Relaxed crystal structures

BaGeO2(SO4) (Cmcm), relaxed in r2SCAN:
{"group": "Cmcm", "cell": {"a": 5.346, "b": 17.771, "c": 5.256}, "sites": [["Ba", "4c", 0, 0.1179, 0.25], ["Ge", "4c", 0, 0.4722, 0.25], ["S", "4c", 0, 0.3136, 0.25], ["O", "8e", 0.2701, 0, 0], ["O", "8f", 0, 0.3698, 0.031], ["O", "8g", 0.2276, 0.2694, 0.25]]}

BaGeO2(SO4) (P21/m), relaxed in r2SCAN:
{"group": "P2_1/m", "cell": {"a": 5.32, "b": 5.426, "c": 8.574, "beta": 88.87}, "sites": [["Ba", "2e", 0.4914, 0.75, 0.2742], ["Ge", "2a", 0, 0, 0], ["S", "2e", 0.0203, 0.25, 0.3407], ["O", "2e", 0.2312, 0.25, 0.9925], ["O", "2e", 0.7707, 0.25, 0.982], ["O", "4f", -0.0287, 0.0241, 0.2433], ["O", "2e", 0.2867, 0.25, 0.3847], ["O", "2e", 0.8439, 0.25, 0.4717]]}

BaGeO2(SO4) (P21), relaxed in r2SCAN:
{"group": "P2_1", "cell": {"a": 8.9, "b": 5.505, "c": 22.043, "beta": 99.48}, "sites": [["Ba", "2a", 0.2069, 0.25, 0.0537], ["Ba", "2a", 0.396, 0.7466, 0.2187], ["Ba", "2a", 0.9341, 0.7221, 0.2719], ["Ba", "2a", 0.7308, 0.2444, 0.1108], ["S", "2a", 0.1543, 0.2457, 0.2275], ["S", "2a", 0.4625, 0.7437, 0.0636], ["S", "2a", 0.9768, 0.7463, 0.1005], ["S", "2a", 0.6701, 0.197, 0.2672], ["O", "2a", 0.9938, 0.2698, 0.1969], ["O", "2a", 0.5999, 0.7411, 0.0347], ["O", "2a", 0.1375, 0.7427, 0.1296], ["O", "2a", 0.5373, 0.1513, 0.2963], ["O", "2a", 0.2613, 0.2463, 0.1822], ["O", "2a", 0.321, 0.7353, 0.0177], ["O", "2a", 0.8717, 0.7491, 0.146], ["O", "2a", 0.8162, 0.1742, 0.3118], ["O", "2a", 0.1732, 0.0135, 0.2617], ["O", "2a", 0.1916, 0.4567, 0.2692], ["O", "2a", 0.4646, 0.5294, 0.1054], ["O", "2a", 0.4602, 0.9669, 0.1017], ["O", "2a", 0.943, 0.5284, 0.0604], ["O", "2a", 0.9463, 0.9666, 0.061], ["O", "2a", 0.6779, 0.0094, 0.2191], ["O", "2a", 0.6653, 0.4418, 0.2385], ["Ge", "2a", -0.107, 0.2033, 0.4108], ["Ge", "2a", 0.5295, 0.1955, 0.4198], ["Ge", "2a", 0.4042, 0.6933, 0.4318], ["Ge", "2a", 1.0427, 0.6979, 0.4391], ["O", "2a", 0.2206, 0.5851, 0.4311], ["O", "2a", 0.7166, 1.0962, 0.4238], ["O", "2a", 0.9165, 0.5086, 0.3889], ["O", "2a", 0.0095, 0.9631, 0.3931], ["O", "2a", 0.4028, 0.9657, 0.3908], ["O", "2a", 0.4935, 0.486, 0.3886], ["O", "2a", -0.0092, 0.2712, 0.4882], ["O", "2a", 0.4937, 0.2511, 0.4953]]}

BaGeO2(SO4) (P21), relaxed in r2SCAN:
{"group": "P2_1", "cell": {"a": 7.056, "b": 5.475, "c": 25.939, "beta": 85.62}, "sites": [["Ba", "2a", 0.2218, 0.3194, 0.2126], ["Ba", "2a", 0.7336, 0.8199, 0.2683], ["Ba", "2a", 0.3709, 0.32, 0.3897], ["Ba", "2a", 0.8585, 0.8184, 0.4376], ["S", "2a", 0.7605, 0.314, 0.1853], ["S", "2a", 0.2435, 0.8175, 0.3028], ["S", "2a", 0.8532, 0.3177, 0.3516], ["S", "2a", 0.3177, 0.819, 0.4768], ["O", "2a", 0.6551, 0.3123, 0.1378], ["O", "2a", 0.6118, 0.307, 0.2292], ["O", "2a", 0.8837, 0.0972, 0.1877], ["O", "2a", 0.876, 0.5363, 0.189], ["O", "2a", 0.1272, 0.814, 0.3522], ["O", "2a", 0.1257, 0.8177, 0.2577], ["O", "2a", 0.369, 0.5988, 0.2984], ["O", "2a", 0.3659, 1.0387, 0.2993], ["O", "2a", 0.958, 0.3164, 0.3006], ["O", "2a", -0.0201, 0.3171, 0.3944], ["O", "2a", 0.7275, 0.0988, 0.3572], ["O", "2a", 0.7288, 0.5378, 0.357], ["O", "2a", 0.3961, 0.8194, 0.5276], ["O", "2a", 0.467, 0.8187, 0.4335], ["O", "2a", 0.1957, 0.5991, 0.4718], ["O", "2a", 0.1958, 1.0389, 0.4717], ["Ge", "2a", 0.727, 0.3052, 0.0598], ["Ge", "2a", 0.7351, 0.8044, 0.0501], ["Ge", "2a", 0.2806, 0.5604, 0.0658], ["Ge", "2a", 0.1732, 1.0505, 0.0679], ["O", "2a", 0.5402, 0.5563, 0.0575], ["O", "2a", 0.5699, 1.0459, 0.0603], ["O", "2a", 0.8832, 0.561, 0.067], ["O", "2a", 0.9142, 1.0541, 0.0658], ["O", "2a", 0.223, 0.3061, 0.1099], ["O", "2a", 0.225, 0.8051, 0.1105], ["O", "2a", 0.2288, 0.3056, 0.0192], ["O", "2a", 0.2325, 0.8053, 0.0162]]}

BaGeO2(SO4) (P-1), relaxed in r2SCAN:
{"group": "P-1", "cell": {"a": 8.888, "b": 5.528, "c": 21.97, "alpha": 90.37, "beta": 99.24, "gamma": 90.12}, "sites": [["Ba", "2i", 0.2066, 0.2571, 0.0539], ["Ba", "2i", 0.3943, 0.7548, 0.2193], ["Ba", "2i", 0.9308, 0.7294, 0.2719], ["Ba", "2i", 0.7297, 0.2452, 0.111], ["S", "2i", 0.1524, 0.2544, 0.2279], ["S", "2i", 0.4619, 0.7532, 0.0637], ["S", "2i", 0.9759, 0.7507, 0.1007], ["S", "2i", 0.6684, 0.2045, 0.268], ["O", "2i", 0.9923, 0.2786, 0.197], ["O", "2i", 0.5995, 0.7618, 0.0346], ["O", "2i", 0.1363, 0.747, 0.1302], ["O", "2i", 0.5356, 0.1591, 0.2975], ["O", "2i", 0.2606, 0.2553, 0.1827], ["O", "2i", 0.3208, 0.7403, 0.0177], ["O", "2i", 0.8696, 0.7559, 0.1462], ["O", "2i", 0.8141, 0.183, 0.3125], ["O", "2i", 0.1701, 0.0232, 0.2618], ["O", "2i", 0.1891, 0.4648, 0.2702], ["O", "2i", 0.4672, 0.5375, 0.1046], ["O", "2i", 0.4559, 0.973, 0.103], ["O", "2i", 0.9421, 0.5322, 0.0607], ["O", "2i", 0.9468, 0.9687, 0.0609], ["O", "2i", 0.6757, 0.0163, 0.2197], ["O", "2i", 0.6632, 0.4474, 0.2391], ["Ge", "2i", 0.8968, 0.2126, 0.4126], ["Ge", "2i", 0.5291, 0.2111, 0.4204], ["Ge", "2i", 0.409, 0.7096, 0.4329], ["Ge", "2i", 0.0444, 0.7121, 0.4393], ["O", "2i", 0.2264, 0.6056, 0.4368], ["O", "2i", 0.7191, 0.12, 0.4283], ["O", "2i", 0.9232, 0.5133, 0.3897], ["O", "2i", 0.0072, 0.9692, 0.3919], ["O", "2i", 0.4061, 0.9768, 0.3907], ["O", "2i", 0.494, 0.4989, 0.3888], ["O", "2i", 1.0066, 0.2519, 0.489], ["O", "2i", 0.4801, 0.2505, 0.4949]]}

BaGeO2(SO4) (P-1), relaxed in r2SCAN:
{"group": "P-1", "cell": {"a": 9.21, "b": 5.328, "c": 21.529, "alpha": 93.61, "beta": 84.17, "gamma": 89.02}, "sites": [["Ba", "2i", 0.1737, 0.2647, 0.0532], ["Ba", "2i", 0.2554, 0.8067, 0.2218], ["Ba", "2i", 0.7577, 0.7868, 0.2775], ["Ba", "2i", 0.659, 0.27, 0.1138], ["S", "2i", 0.0001, 0.3021, 0.2321], ["S", "2i", 0.4232, 0.7664, 0.0668], ["S", "2i", 0.916, 0.7674, 0.1011], ["S", "2i", 0.4885, 0.3048, 0.2673], ["O", "2i", 0.855, 0.3147, 0.208], ["O", "2i", 0.5783, 0.7582, 0.042], ["O", "2i", 0.0585, 0.7588, 0.1261], ["O", "2i", 0.332, 0.3005, 0.2859], ["O", "2i", 0.1217, 0.2716, 0.1814], ["O", "2i", 0.3237, 0.7611, 0.0169], ["O", "2i", 0.7917, 0.7914, 0.1507], ["O", "2i", 0.5773, 0.3417, 0.3216], ["O", "2i", 0.0041, 0.0838, 0.2713], ["O", "2i", 0.0186, 0.5418, 0.2692], ["O", "2i", 0.3921, 0.5479, 0.1056], ["O", "2i", 0.3914, 1.001, 0.1079], ["O", "2i", 0.8993, 0.5328, 0.0612], ["O", "2i", 0.9082, 0.9853, 0.0613], ["O", "2i", 0.5377, 0.0656, 0.2313], ["O", "2i", 0.5241, 0.5192, 0.2275], ["Ge", "2i", 0.5936, 0.217, 0.4192], ["Ge", "2i", 0.9274, 0.2071, 0.4224], ["Ge", "2i", 0.0914, 0.6978, 0.4174], ["Ge", "2i", 0.4133, 0.7467, 0.4306], ["O", "2i", 0.7699, 0.3118, 0.3922], ["O", "2i", 0.2645, 0.7846, 0.3864], ["O", "2i", 0.4475, 0.4282, 0.4387], ["O", "2i", 0.5515, 0.9116, 0.3882], ["O", "2i", 0.9526, 0.8911, 0.3944], ["O", "2i", 0.0713, 0.3859, 0.3928], ["O", "2i", 0.6332, 0.1192, 0.4944], ["O", "2i", 0.9244, 0.2568, 0.5022]]}

BaGeO2(SO4) (P-1), relaxed in r2SCAN:
{"group": "P-1", "cell": {"a": 9.309, "b": 5.285, "c": 21.418, "alpha": 90.42, "beta": 83.18, "gamma": 87.84}, "sites": [["Ba", "2i", 0.1726, 0.248, 0.0534], ["Ba", "2i", 0.2448, 0.7836, 0.2239], ["Ba", "2i", 0.7454, 0.7577, 0.2793], ["Ba", "2i", 0.6562, 0.2486, 0.1145], ["S", "2i", -0.0172, 0.2576, 0.2354], ["S", "2i", 0.4249, 0.7497, 0.069], ["S", "2i", 0.9173, 0.7412, 0.0997], ["S", "2i", 0.4755, 0.3034, 0.2672], ["O", "2i", 0.8331, 0.255, 0.2178], ["O", "2i", 0.5821, 0.7362, 0.0488], ["O", "2i", 0.063, 0.7202, 0.1199], ["O", "2i", 0.3179, 0.3132, 0.2814], ["O", "2i", 0.0938, 0.2086, 0.1808], ["O", "2i", 0.3382, 0.7729, 0.0157], ["O", "2i", 0.8002, 0.7575, 0.1529], ["O", "2i", 0.5504, 0.3527, 0.3239], ["O", "2i", -0.0015, 0.054, 0.2819], ["O", "2i", 0.004, 0.5106, 0.2622], ["O", "2i", 0.3837, 0.5192, 0.1052], ["O", "2i", 0.3894, -0.0247, 0.1113], ["O", "2i", 0.8957, 0.5146, 0.0605], ["O", "2i", 0.9049, 0.9711, 0.0607], ["O", "2i", 0.525, 0.0537, 0.2387], ["O", "2i", 0.5219, 0.5082, 0.2227], ["Ge", "2i", 0.5874, 0.2127, 0.4172], ["Ge", "2i", 0.9138, 0.2338, 0.423], ["Ge", "2i", 0.0938, 0.6915, 0.4256], ["Ge", "2i", 0.4066, 0.7482, 0.4342], ["O", "2i", 0.7623, 0.2964, 0.3832], ["O", "2i", 0.2597, 0.7935, 0.3893], ["O", "2i", 0.4442, 0.4259, 0.4426], ["O", "2i", 0.5459, 0.9089, 0.3893], ["O", "2i", 0.9483, 0.9072, 0.4215], ["O", "2i", 0.0575, 0.4087, 0.3893], ["O", "2i", 0.635, 0.1076, 0.4924], ["O", "2i", 0.8749, 0.3737, 0.4975]]}

BaGeO2(SO4) (P-1), relaxed in r2SCAN:
{"group": "P-1", "cell": {"a": 9.147, "b": 5.662, "c": 20.522, "alpha": 92.66, "beta": 94.21, "gamma": 90.12}, "sites": [["Ba", "2i", 0.1975, 0.2729, 0.0556], ["Ba", "2i", 0.337, 0.797, 0.2306], ["Ba", "2i", 0.8706, 0.7669, 0.283], ["Ba", "2i", 0.7075, 0.2485, 0.1165], ["S", "2i", 0.0939, 0.2814, 0.2386], ["S", "2i", 0.4503, 0.7631, 0.068], ["S", "2i", 0.955, 0.7539, 0.1049], ["S", "2i", 0.6022, 0.2313, 0.2806], ["O", "2i", 0.9405, 0.2927, 0.2098], ["O", "2i", 0.5921, 0.7808, 0.0389], ["O", "2i", 0.1045, 0.7444, 0.1362], ["O", "2i", 0.4532, 0.2052, 0.2992], ["O", "2i", 0.2004, 0.2579, 0.1873], ["O", "2i", 0.3264, 0.7312, 0.0175], ["O", "2i", 0.842, 0.7705, 0.153], ["O", "2i", 0.7151, 0.1879, 0.3359], ["O", "2i", 0.1094, 0.0709, 0.279], ["O", "2i", 0.1261, 0.504, 0.2782], ["O", "2i", 0.4502, 0.5581, 0.1114], ["O", "2i", 0.4262, -0.0167, 0.1086], ["O", "2i", 0.9262, 0.5349, 0.0625], ["O", "2i", 0.939, 0.963, 0.0634], ["O", "2i", 0.6317, 0.0433, 0.2298], ["O", "2i", 0.6268, 0.4678, 0.255], ["Ge", "2i", 0.4066, 0.7377, 0.4571], ["Ge", "2i", -0.0678, 0.7381, 0.4607], ["Ge", "2i", 0.3212, 0.236, 0.4473], ["Ge", "2i", 0.8046, 0.2404, 0.4304], ["O", "2i", 0.3567, -0.0318, 0.4066], ["O", "2i", 0.8886, -0.03, 0.4086], ["O", "2i", 0.3554, 0.4906, 0.4069], ["O", "2i", 0.871, 0.5104, 0.4033], ["O", "2i", 0.5985, 0.7385, 0.4716], ["O", "2i", 0.1175, 0.7199, 0.484], ["O", "2i", 0.6286, 0.2346, 0.4593], ["O", "2i", 0.1372, 0.226, 0.4629]]}

BaGeO2(SO4) (P-1), relaxed in r2SCAN+rVV10:
{"group": "P-1", "cell": {"a": 8.81, "b": 5.499, "c": 21.687, "alpha": 89.97, "beta": 99.15, "gamma": 90.11}, "sites": [["Ba", "2i", 0.2057, 0.2537, 0.0549], ["Ba", "2i", 0.3952, 0.7473, 0.2218], ["Ba", "2i", 0.9303, 0.7251, 0.2721], ["Ba", "2i", 0.7279, 0.2475, 0.1108], ["S", "2i", 0.1541, 0.249, 0.2299], ["S", "2i", 0.4593, 0.7515, 0.064], ["S", "2i", 0.9734, 0.7499, 0.1011], ["S", "2i", 0.6681, 0.2022, 0.268], ["O", "2i", 0.9935, 0.273, 0.1974], ["O", "2i", 0.5958, 0.756, 0.0329], ["O", "2i", 0.1337, 0.7482, 0.1328], ["O", "2i", 0.5359, 0.1591, 0.2993], ["O", "2i", 0.2653, 0.2534, 0.1849], ["O", "2i", 0.3147, 0.7427, 0.0187], ["O", "2i", 0.8623, 0.7514, 0.1457], ["O", "2i", 0.8166, 0.1824, 0.3121], ["O", "2i", 0.1714, 0.0155, 0.2641], ["O", "2i", 0.1888, 0.4583, 0.2731], ["O", "2i", 0.4647, 0.5344, 0.1057], ["O", "2i", 0.4572, 0.972, 0.1038], ["O", "2i", 0.9431, 0.5313, 0.0605], ["O", "2i", 0.9451, 0.9698, 0.0608], ["O", "2i", 0.6733, 0.0108, 0.2199], ["O", "2i", 0.6619, 0.4449, 0.2376], ["Ge", "2i", 0.8978, 0.2101, 0.4117], ["Ge", "2i", 0.5285, 0.2092, 0.4188], ["Ge", "2i", 0.4096, 0.707, 0.4332], ["Ge", "2i", 0.0447, 0.7089, 0.4394], ["O", "2i", 0.2271, 0.5959, 0.4376], ["O", "2i", 0.7198, 0.113, 0.4286], ["O", "2i", 0.9198, 0.515, 0.389], ["O", "2i", 0.0121, 0.9688, 0.3912], ["O", "2i", 0.4017, 0.9763, 0.3899], ["O", "2i", 0.4969, 0.5016, 0.3874], ["O", "2i", 0.01, 0.2521, 0.4886], ["O", "2i", 0.4777, 0.2512, 0.4941]]}

BaGeO2(SO4) (P21), relaxed in r2SCAN+rVV10:
{"group": "P2_1", "cell": {"a": 6.99, "b": 5.465, "c": 25.683, "beta": 85.36}, "sites": [["Ba", "2a", 0.2307, 0.3189, 0.2125], ["Ba", "2a", 0.7382, 0.8194, 0.268], ["Ba", "2a", 0.3713, 0.3194, 0.3894], ["Ba", "2a", 0.8576, 0.8184, 0.4378], ["S", "2a", 0.7655, 0.3163, 0.1857], ["S", "2a", 0.2462, 0.818, 0.3022], ["S", "2a", 0.8559, 0.3181, 0.3519], ["S", "2a", 0.3185, 0.8188, 0.4762], ["O", "2a", 0.6506, 0.3151, 0.1391], ["O", "2a", 0.6207, 0.3118, 0.2315], ["O", "2a", 0.8883, 0.0975, 0.1866], ["O", "2a", 0.8837, 0.5381, 0.1877], ["O", "2a", 0.1248, 0.816, 0.3517], ["O", "2a", 0.1312, 0.8182, 0.256], ["O", "2a", 0.3722, 0.5984, 0.2985], ["O", "2a", 0.3706, 0.0388, 0.299], ["O", "2a", 0.9672, 0.3173, 0.301], ["O", "2a", 0.9791, 0.3178, 0.3961], ["O", "2a", 0.7291, 0.0986, 0.3568], ["O", "2a", 0.7298, 0.5382, 0.3567], ["O", "2a", 0.4013, 0.8191, 0.5269], ["O", "2a", 0.4668, 0.8186, 0.4317], ["O", "2a", 0.1951, 0.5986, 0.4718], ["O", "2a", 0.1951, 0.039, 0.4717], ["Ge", "2a", 0.7252, 0.3079, 0.0604], ["Ge", "2a", 0.7337, 0.807, 0.0508], ["Ge", "2a", 0.2762, 0.5633, 0.0662], ["Ge", "2a", 0.1739, 0.053, 0.0684], ["O", "2a", 0.5386, 0.5592, 0.0578], ["O", "2a", 0.5655, 0.0487, 0.0606], ["O", "2a", 0.8841, 0.5635, 0.0678], ["O", "2a", 0.9122, 0.0566, 0.0668], ["O", "2a", 0.2217, 0.3087, 0.1107], ["O", "2a", 0.2235, 0.8078, 0.1117], ["O", "2a", 0.2267, 0.3085, 0.0191], ["O", "2a", 0.2308, 0.808, 0.0161]]}

BaGeO2(SO4) (P21/c), relaxed in r2SCAN:
{"group": "P2_1/c", "cell": {"a": 20.285, "b": 5.351, "c": 9.711, "beta": 92.13}, "sites": [["Ba", "4e", 0.0814, 0.237, 0.3894], ["Ba", "4e", 0.2531, 0.7225, 0.9], ["Ge", "4e", 0.4052, 0.0598, 0.1534], ["Ge", "4e", 0.4267, 0.559, 0.3324], ["S", "4e", 0.0897, 0.7109, 0.1477], ["S", "4e", 0.2412, 0.24, 0.1363], ["O", "4e", 0.0424, 0.0033, 0.6358], ["O", "4e", 0.0526, 0.5547, 0.6196], ["O", "4e", 0.1178, 0.7143, 0.2906], ["O", "4e", 0.1413, 0.6747, 0.0479], ["O", "4e", 0.1841, 0.1736, 0.2168], ["O", "4e", 0.2246, 0.2171, 0.9862], ["O", "4e", 0.2647, 0.0048, 0.6653], ["O", "4e", 0.2943, 0.0529, 0.1728], ["O", "4e", 0.3799, 0.5004, 0.4795], ["O", "4e", 0.3931, 0.6449, 0.7939], ["O", "4e", 0.3999, 0.1235, 0.6921], ["O", "4e", 0.4911, -0.0006, 0.1396]]}
